Relaxed structures from a DFT study of these cases:
- interstitial B in CuAl2 (I4/mcm)
- a neutral Al vacancy in CuAl2 (I4/mcm)
- B trapped at a vacancy of Al in CuAl2 (I4/mcm)
- a neutral Cu vacancy in CuAl2 (I4/mcm)
- B trapped at a vacancy of Cu in CuAl2 (I4/mcm)
- B migration by the interstitial mechanism in CuAl2 (I4/mcm)

They can include metastable forms, forms that only their symmetry keeps from distorting, and reference structures, such as a clean host or a free molecule. Many lattices were held, and may come from another functional. Learned potentials proposed many of the starting structures, and made any amorphous part.

A supercell (64 Al, 1 B and 32 Cu atoms), relaxed in r2SCAN:
97
Lattice="0 -11.996 0 11.996 0 0 -5.998 -5.998 9.5943" pbc="T T T"
Al 3.961 -11.015 0.004
Al 6.943 -9.941 0.004
Al 8.018 -6.96 0.005
Al 2.046 -6.95 0.035
Al 9.912 -5.085 0.04
Al 3.953 -5.043 0.033
Al 2.084 -0.912 0.04
Al 1.055 -4.056 0.567
Cu -0.001 -12.047 1.173
Cu 6 -12.004 1.186
Cu 2.999 -8.997 1.198
Cu 9.002 -9.002 1.187
Cu 6 -5.996 1.198
Cu 9.052 -3.003 1.174
Cu -0.009 -6.078 1.273
Cu 3.076 -2.99 1.269
Al 3.967 -12.951 2.415
Al 9.964 -12.964 2.357
Al 8.053 -11.054 2.377
Al 2.033 -11.042 2.385
Al -0.944 -9.972 2.376
Al 5.052 -9.956 2.391
Al 0.952 -8.081 2.438
Al 6.958 -8.049 2.393
Al 4.012 -7.009 2.392
Al 9.953 -6.968 2.417
Al 8.046 -5.032 2.385
Al 5.084 -3.948 2.435
Al 6.977 -2.055 2.376
Al -0.959 -3.976 2.467
Al 0.977 -2.037 2.466
Al 2.169 -5.167 2.63
Cu -0.002 -12.003 3.589
Cu 6.009 -12.016 3.568
Cu 3.006 -9.012 3.595
Cu 9.019 -9.011 3.569
Cu 6.015 -6.002 3.596
Cu 9.005 -3 3.591
Cu 0.004 -6.016 3.658
Cu 3.019 -3.001 3.654
Al 3.931 -11.078 4.727
Al 6.968 -9.967 4.725
Al 8.082 -6.928 4.727
Al -0.965 -14.028 4.795
Al 5.058 -14.047 4.813
Al 2.037 -12.948 4.837
Al 8.051 -12.943 4.784
Al -2.051 -11.049 4.785
Al 0.95 -9.965 4.783
Al -0.947 -8.055 4.815
Al 5.049 -8.045 4.772
Al -2.044 -5.034 4.84
Al 0.952 -3.947 4.835
Al 6.969 -3.946 4.783
Al 2.041 -6.962 4.853
Al 3.965 -5.036 4.851
Cu -3.003 -14.973 5.999
Cu 3.006 -14.978 6.033
Cu -0.018 -11.988 5.997
Cu 5.987 -12.007 5.965
Cu -2.99 -8.986 5.964
Cu 2.967 -8.984 5.985
Cu -0.013 -5.998 6.035
Cu 5.986 -5.959 5.984
Al 4.93 -9.974 7.017
Al 6.975 -7.925 7.015
Al -3.97 -11.024 7.149
Al -0.952 -15.925 7.202
Al 5.076 -15.896 7.216
Al 0.936 -14.039 7.201
Al 6.964 -13.964 7.22
Al -2.062 -12.929 7.201
Al 3.975 -12.919 7.205
Al 2.02 -11.038 7.195
Al -1.03 -9.959 7.22
Al 0.904 -8.072 7.215
Al -2.075 -6.973 7.204
Al 3.926 -6.924 7.208
Al -3.955 -5.016 7.196
Al 2.025 -5.02 7.215
B 6.554 -9.548 8.288
Cu -3.006 -14.978 8.396
Cu 3.006 -14.97 8.405
Cu -0.014 -11.986 8.395
Cu 6.016 -11.824 8.428
Cu -3.175 -9.012 8.427
Cu 2.987 -8.994 8.384
Cu -0.025 -6.002 8.404
Cu 5.993 -5.986 8.385
Al 5.167 -8.166 9.505
Al 3.95 -17.039 9.581
Al -5.049 -15.943 9.592
Al -0.955 -14.037 9.575
Al 5.054 -14.013 9.589
Al 0.95 -9.944 9.592
Al -0.982 -8.053 9.587
Al 2.044 -6.95 9.581

A supercell (63 Al, 1 B and 32 Cu atoms), relaxed in r2SCAN:
96
Lattice="0 -11.996 0 11.996 0 0 -5.998 -5.998 9.5943" pbc="T T T"
Al 9.94 -11.043 0.001
Al 0.967 -9.961 0
Al 11.077 -8.002 0
Al 2.071 -7.023 -0.001
Al 8.051 -6.944 0
Cu -0.01 -11.991 1.196
Cu 5.981 -12.016 1.194
Cu 3.013 -8.999 1.205
Cu 9.017 -8.981 1.202
Cu 6 -6.012 1.205
Cu 0.063 -5.895 1.168
Cu 2.902 -3.066 1.167
Cu 8.989 -2.989 1.194
Al 3.943 -12.992 2.386
Al 9.931 -12.931 2.399
Al 2.045 -11.049 2.396
Al 8.023 -11.023 2.396
Al 5.053 -9.955 2.4
Al -0.935 -9.926 2.403
Al 6.956 -8.05 2.403
Al 0.964 -8.017 2.4
Al 9.992 -6.941 2.387
Al 2.061 -5.061 2.357
Al 8.049 -5.044 2.395
Al 5.02 -3.963 2.4
Al -0.963 -3.923 2.414
Al 6.926 -2.062 2.399
Al 0.926 -2.038 2.414
Al 3.975 -6.973 2.458
Cu -0.004 -11.988 3.59
Cu 5.99 -11.997 3.599
Cu 3.001 -9.013 3.606
Cu 8.999 -8.989 3.603
Cu 0.013 -5.984 3.583
Cu 6.014 -5.997 3.608
Cu 2.983 -3.015 3.582
Cu 8.985 -2.997 3.588
Al -0.952 -14.046 4.772
Al 5.037 -14.034 4.795
Al 2.054 -12.948 4.793
Al 8.045 -12.945 4.789
Al 3.95 -11.052 4.797
Al -2.05 -11.046 4.791
Al 6.958 -9.958 4.808
Al 0.946 -9.944 4.796
Al -0.959 -8.039 4.795
Al 5.048 -8.045 4.82
Al 2.049 -6.947 4.801
Al 8.052 -6.948 4.799
Al -2.049 -5.053 4.792
Al 3.948 -5.046 4.803
Al 0.961 -3.961 4.782
Al 6.942 -3.943 4.796
Cu -3 -15.012 5.984
Cu 3 -14.987 5.992
Cu 0.016 -12 5.986
Cu 6.012 -11.98 6.009
Cu -3.014 -9.011 6.008
Cu 2.989 -8.993 6.001
Cu -0.009 -6.001 5.988
Cu 5.995 -5.986 6.004
Al -2.023 -12.974 7.134
Al -0.947 -15.954 7.189
Al 5.061 -15.923 7.192
Al 0.958 -14.05 7.192
Al 6.962 -14.017 7.191
Al 3.995 -12.94 7.205
Al -3.934 -11.06 7.23
Al 2.052 -11.043 7.196
Al -0.98 -9.962 7.192
Al 5.037 -9.923 7.176
Al 0.928 -8.062 7.189
Al 6.922 -8.035 7.176
Al -2.057 -6.994 7.204
Al 3.934 -6.933 7.193
Al -3.953 -5.051 7.197
Al 2.025 -5.024 7.195
Cu -2.986 -14.998 8.387
Cu 3.019 -14.979 8.398
Cu 0 -12.011 8.387
Cu 6.067 -11.897 8.425
Cu -3.103 -9.063 8.424
Cu 2.993 -8.988 8.396
Cu -0.017 -6.019 8.39
Cu 5.988 -5.992 8.397
Al -2.054 -17.049 9.592
Al 0.962 -15.957 9.593
Al -0.932 -14.064 9.593
Al -1.976 -11.07 9.593
Al 3.954 -11.04 9.592
B -4.159 -10.837 9.591
Al 0.963 -9.965 9.592
Al -0.996 -8.078 9.591
Al 5.027 -8.027 9.593
Al -3.955 -6.954 9.593
Al 2.045 -6.941 9.59

A supercell (63 Al, 1 B and 32 Cu atoms), relaxed in r2SCAN:
96
Lattice="0 -11.996 0 11.996 0 0 -5.998 -5.998 9.5943" pbc="T T T"
Al 9.949 -11.046 0.013
Al 6.952 -9.951 0.015
Al 5.028 -8.028 0
Al 11.054 -8.008 0.019
Al 6.951 -3.942 0
Al 5.005 -2.059 0.017
Al 8.046 -0.953 0.013
B 0.685 -3.683 1.05
Cu -0.008 -12.01 1.195
Cu 5.975 -12.006 1.203
Cu 2.992 -8.99 1.194
Cu 9.005 -8.976 1.209
Cu 5.99 -5.992 1.195
Cu 0.032 -5.843 1.161
Cu 2.84 -3.028 1.164
Cu 9.01 -2.994 1.198
Al 3.924 -12.977 2.406
Al 9.949 -12.949 2.358
Al 2.036 -11.03 2.396
Al 8.036 -11.039 2.398
Al -0.929 -9.926 2.392
Al 5.043 -9.941 2.398
Al 0.955 -7.984 2.377
Al 6.939 -8.045 2.4
Al 3.925 -6.925 2.385
Al 9.978 -6.927 2.408
Al 2.007 -5.005 2.389
Al 8.031 -5.038 2.396
Al 4.983 -3.956 2.377
Al 6.925 -2.073 2.39
Al -0.984 -3.95 2.481
Al 0.948 -2.016 2.484
Cu -0.01 -11.989 3.597
Cu 5.986 -12.006 3.589
Cu 2.991 -8.981 3.589
Cu 9.001 -8.991 3.594
Cu -0.002 -6.002 3.621
Cu 5.982 -5.993 3.589
Cu 3.006 -2.994 3.622
Cu 8.991 -2.99 3.597
Al -0.957 -14.038 4.825
Al 5.047 -14.047 4.803
Al 2.058 -12.945 4.822
Al 8.043 -12.947 4.785
Al -2.051 -11.046 4.786
Al 3.944 -11.04 4.776
Al 6.962 -9.968 4.784
Al 0.958 -9.949 4.802
Al -0.952 -8.045 4.805
Al 5.043 -8.044 4.801
Al 2.055 -6.941 4.8
Al 8.041 -6.947 4.778
Al -2.05 -5.059 4.822
Al 3.942 -5.053 4.801
Al 6.951 -3.96 4.801
Al 0.966 -3.964 4.856
Cu -2.998 -15 5.995
Cu 3.01 -15.001 6.024
Cu 0.004 -11.995 5.996
Cu 5.999 -12.006 5.986
Cu -2.995 -9.006 5.989
Cu 3.002 -8.999 5.994
Cu 0.01 -6.007 6.022
Cu 6.001 -6.003 5.994
Al 5.058 -9.964 7.149
Al 6.96 -8.062 7.148
Al 5.049 -15.972 7.212
Al -0.951 -15.95 7.2
Al 6.936 -14.064 7.179
Al 0.955 -14.043 7.202
Al 3.945 -12.955 7.201
Al -2.055 -12.941 7.183
Al -3.981 -11.022 7.231
Al 2.041 -11.027 7.206
Al -0.936 -9.937 7.182
Al 0.973 -8.049 7.211
Al 3.98 -6.979 7.225
Al -2.04 -6.949 7.201
Al 2.06 -5.057 7.219
Al -3.966 -5.043 7.205
Cu -3.004 -14.986 8.391
Cu 3.007 -14.996 8.415
Cu -0.011 -11.99 8.392
Cu 5.98 -12.023 8.371
Cu -2.979 -8.986 8.375
Cu 3.053 -8.995 8.412
Cu 6 -6.055 8.412
Cu 0.003 -6.004 8.412
Al -2.052 -17.029 9.586
Al -5.055 -15.95 9.592
Al -3.964 -12.939 9.561
Al 2.033 -12.945 9.589
Al 3.941 -11.06 9.569
Al -2.059 -11.034 9.564
Al 5.318 -8.319 9.573
Al -3.936 -6.942 9.568

A supercell (64 Al, 1 B and 31 Cu atoms), relaxed in r2SCAN:
96
Lattice="0 -11.996 0 11.996 0 0 -5.998 -5.998 9.5943" pbc="T T T"
Al 9.941 -11.052 0.003
Al 3.953 -11.036 -0.001
Al 0.958 -9.945 0.001
Al 5.048 -8.05 0.002
Al 11.058 -8.022 0.036
Al 2.027 -6.928 0.039
Al 9.972 -5.067 0.04
Al 0.938 -3.972 0.036
Al 6.95 -3.946 0.002
Al 11.039 -2.048 0.001
Al 2.056 -0.943 0.003
Cu 0.001 -11.995 1.2
Cu 5.999 -11.996 1.199
Cu 2.985 -8.982 1.199
Cu 9.012 -8.982 1.201
B 0.004 -5.996 1.199
Cu 5.999 -5.998 1.198
Cu 2.986 -3.013 1.198
Cu 9.012 -3.013 1.2
Al 3.958 -12.951 2.408
Al 9.945 -12.947 2.397
Al 2.052 -11.045 2.397
Al 8.04 -11.04 2.407
Al -0.951 -9.944 2.402
Al 5.039 -9.95 2.4
Al 6.942 -8.053 2.396
Al 0.931 -8.026 2.361
Al 3.95 -6.956 2.398
Al 9.969 -6.935 2.366
Al 2.027 -5.06 2.365
Al 8.046 -5.038 2.398
Al -0.93 -3.967 2.363
Al 5.055 -3.942 2.396
Al 0.953 -2.051 2.401
Al 6.958 -2.045 2.4
Cu 0 -5.998 3.474
Cu 0.001 -11.996 3.597
Cu 6 -11.994 3.611
Cu 2.993 -9.002 3.599
Cu 8.988 -8.992 3.6
Cu 5.998 -5.997 3.595
Cu 3.009 -3.003 3.599
Cu 9.004 -2.992 3.601
Al -0.948 -14.042 4.802
Al 5.045 -14.029 4.82
Al 2.046 -12.95 4.798
Al 8.041 -12.941 4.813
Al -2.044 -11.041 4.798
Al 3.957 -11.05 4.813
Al 0.95 -9.95 4.801
Al 6.953 -9.96 4.819
Al -0.954 -8.034 4.76
Al 5.046 -8.041 4.793
Al 2.037 -6.942 4.764
Al 8.045 -6.947 4.804
Al -2.038 -5.054 4.764
Al 3.95 -5.048 4.805
Al 0.954 -3.964 4.761
Al 6.95 -3.953 4.793
Cu -3.002 -14.998 5.997
Cu 2.996 -14.991 5.997
Cu 0.001 -11.996 5.997
Cu 6.001 -11.993 6.038
Cu -2.995 -9 5.997
Cu 3.003 -8.993 5.997
Cu -0.002 -6 5.954
Cu 5.998 -5.997 5.997
Al -0.945 -15.953 7.179
Al 5.049 -15.946 7.189
Al 0.955 -14.042 7.197
Al 6.943 -14.032 7.228
Al 3.965 -12.95 7.232
Al -2.045 -12.945 7.192
Al -3.962 -11.041 7.232
Al 2.048 -11.047 7.191
Al -0.954 -9.951 7.196
Al 5.055 -9.958 7.229
Al 0.946 -8.04 7.18
Al 6.948 -8.044 7.189
Al -2.035 -6.953 7.173
Al 3.954 -6.949 7.201
Al -3.953 -5.045 7.201
Al 2.033 -5.044 7.173
Cu -2.993 -14.988 8.395
Cu 3.004 -15.005 8.394
Cu 0.001 -11.996 8.397
Cu -3.004 -8.988 8.394
Cu 2.994 -9.004 8.393
Cu -0.001 -6 8.382
Cu 5.998 -5.997 8.398
Cu 6 -11.995 8.516
Al 0.956 -15.953 9.585
Al 2.055 -12.946 9.591
Al -2.052 -11.045 9.591
Al -0.955 -8.039 9.586
Al 2.046 -6.958 9.592
